Relaxed structures from a DFT study of these cases:
- a layer of atomic F on the Al/Sc-terminated Al3Sc(111) surface; 10.3 F atoms/nm²
- subsurface interstitial F under the Al/Sc-terminated Al3Sc(111) surface
- inward diffusion of F at the Al/Sc-terminated Al3Sc(111) surface
- outward diffusion of F at the Al/Sc-terminated Al3Sc(111) surface
- the transition state for diffusion of F into the Al/Sc-terminated Al3Sc(111) surface

They can include metastable forms, forms that only their symmetry keeps from distorting, and reference structures, such as a clean host or a free molecule. Many lattices were held, and may come from another functional. Learned potentials proposed many of the starting structures, and made any amorphous part.

A slab (54 Al, 9 F and 18 Sc atoms), relaxed in rev-vdW-DF2 with the first 24 atoms held:
81
Lattice="10.0212 0 0 -5.0106 8.6786 0 0 0 25.3" pbc="T T F"
Sc 3.34 0 5.5
Al 8.351 0 5.5
Al 0.835 1.446 5.5
Al 5.846 1.446 5.5
Sc -1.67 2.893 5.5
Al 3.34 2.893 5.5
Al 0.835 4.339 5.5
Al 5.846 4.339 5.5
Al -1.67 5.786 5.5
Sc 3.34 5.786 5.5
Al -4.176 7.232 5.5
Al 0.835 7.232 5.5
Al 1.67 0 7.862
Sc 6.681 0 7.862
Al -0.835 1.446 7.862
Al 4.176 1.446 7.862
Sc 1.67 2.893 7.862
Al 6.681 2.893 7.862
Al -0.835 4.339 7.862
Al 4.175 4.339 7.862
Sc -3.34 5.786 7.862
Al 1.67 5.786 7.862
Al -0.835 7.232 7.862
Al 4.175 7.232 7.862
Al 5.019 0.004 10.235
Al 2.501 1.454 10.242
Al 7.52 1.46 10.23
Al 0.001 2.898 10.247
Sc 5.012 2.897 10.248
Al -2.502 4.343 10.243
Al 2.502 4.341 10.23
Al 5.016 5.786 10.233
Al -2.499 7.236 10.227
Al 2.499 7.243 10.235
Sc 0.003 0.008 10.251
Sc 0.002 5.787 10.256
Al 8.337 0.015 12.581
Al 0.833 1.453 12.629
Al 5.845 1.453 12.59
Al 3.318 2.893 12.592
Al 0.832 4.34 12.623
Al 5.833 4.333 12.604
Al -1.671 5.79 12.595
Sc 3.325 5.792 12.597
Al -4.17 7.234 12.568
Al 0.825 7.224 12.606
Sc -1.661 8.672 12.616
Sc -1.677 2.908 12.661
Al 4.217 1.542 14.905
Al 4.189 4.339 14.925
Sc -3.331 5.796 14.92
Al 4.218 7.317 14.857
Sc 1.624 8.66 14.944
Al 1.661 0.022 14.951
Al -0.811 1.441 14.997
Sc 1.664 2.952 15.038
Al 1.697 5.802 15.01
Al -0.861 7.253 15.027
Al 6.682 2.887 15.055
Al -0.814 4.402 15.052
Al 4.916 5.857 17.004
Al 2.653 1.384 17.077
Al 2.711 7.369 17.214
Al 7.555 1.411 17.268
Al -2.475 4.299 17.348
Al -2.535 7.241 17.303
Sc 0.076 0.033 17.406
Al 4.926 0.108 17.356
Sc 4.97 3.004 17.422
Sc 0.082 5.925 17.38
Al -0.16 2.847 17.454
Al 2.467 4.3 17.569
F 2.081 6.068 18.428
F 6.047 1.377 18.493
F -1.813 5.782 18.45
F 0.748 4.103 18.575
F 6.383 3.983 18.697
F 0.066 7.635 18.727
F -3.548 7.734 18.722
F 0.344 1.626 18.75
F 3.486 3.692 18.902

A slab (54 Al, 9 F and 18 Sc atoms), relaxed in rev-vdW-DF2 with the first 24 atoms held:
81
Lattice="10.0212 0 0 -5.0106 8.6786 0 0 0 25.3" pbc="T T F"
Sc 3.34 0 5.5
Al 8.351 0 5.5
Al 0.835 1.446 5.5
Al 5.846 1.446 5.5
Sc -1.67 2.893 5.5
Al 3.34 2.893 5.5
Al 0.835 4.339 5.5
Al 5.846 4.339 5.5
Al -1.67 5.786 5.5
Sc 3.34 5.786 5.5
Al -4.176 7.232 5.5
Al 0.835 7.232 5.5
Al 1.67 0 7.862
Sc 6.681 0 7.862
Al -0.835 1.446 7.862
Al 4.176 1.446 7.862
Sc 1.67 2.893 7.862
Al 6.681 2.893 7.862
Al -0.835 4.339 7.862
Al 4.175 4.339 7.862
Sc -3.34 5.786 7.862
Al 1.67 5.786 7.862
Al -0.835 7.232 7.862
Al 4.175 7.232 7.862
Sc 0.009 0.004 10.244
Al 5.007 0.004 10.228
Al 2.507 1.455 10.243
Al 7.52 1.456 10.217
Al 0.011 2.899 10.233
Al 2.509 4.339 10.24
Al -2.511 4.359 10.239
Sc -0.001 5.786 10.247
Al 5.014 5.789 10.247
Al -2.501 7.238 10.237
Al 2.507 7.231 10.239
Sc 5.012 2.902 10.253
Sc 3.362 0.006 12.639
Al 8.378 0.004 12.559
Al 0.844 1.45 12.598
Al 5.85 1.462 12.556
Sc -1.675 2.904 12.587
Al 3.34 2.903 12.628
Al 0.84 4.327 12.603
Al 5.843 4.354 12.629
Al -1.68 5.792 12.616
Al -4.162 7.221 12.609
Al 0.827 7.204 12.59
Sc 3.334 5.786 12.654
Sc 6.666 0.017 14.802
Al 1.614 0.003 14.918
Al -0.817 1.451 14.926
Al -0.798 4.4 14.917
Al 4.197 7.297 14.928
Al 4.205 1.493 15.006
Sc 1.666 2.921 15.036
Al 6.675 2.893 14.964
Al 4.178 4.335 15.045
Al 1.686 5.823 15.061
Sc 6.678 5.779 15.089
Al -0.822 7.237 15.05
Al 7.606 1.387 17.042
Al 2.589 1.277 17.188
Al 2.555 7.335 17.157
Al 5.06 0.026 17.258
Al -0.134 2.84 17.318
Al -2.413 4.186 17.332
Al -2.398 7.315 17.347
Sc 0.018 0.035 17.423
Sc 5.105 2.902 17.419
Sc 0.008 5.702 17.443
Al 4.988 5.947 17.371
Al 2.453 4.193 17.532
F 0.996 7.43 18.393
F 3.006 2.556 18.507
F 4.085 4.726 18.457
F 5.282 1.181 18.659
F 0.336 1.715 18.714
F 6.522 3.917 18.747
F -1.572 6.481 18.738
F 5.49 7.043 18.762
F 1.42 4.818 18.852
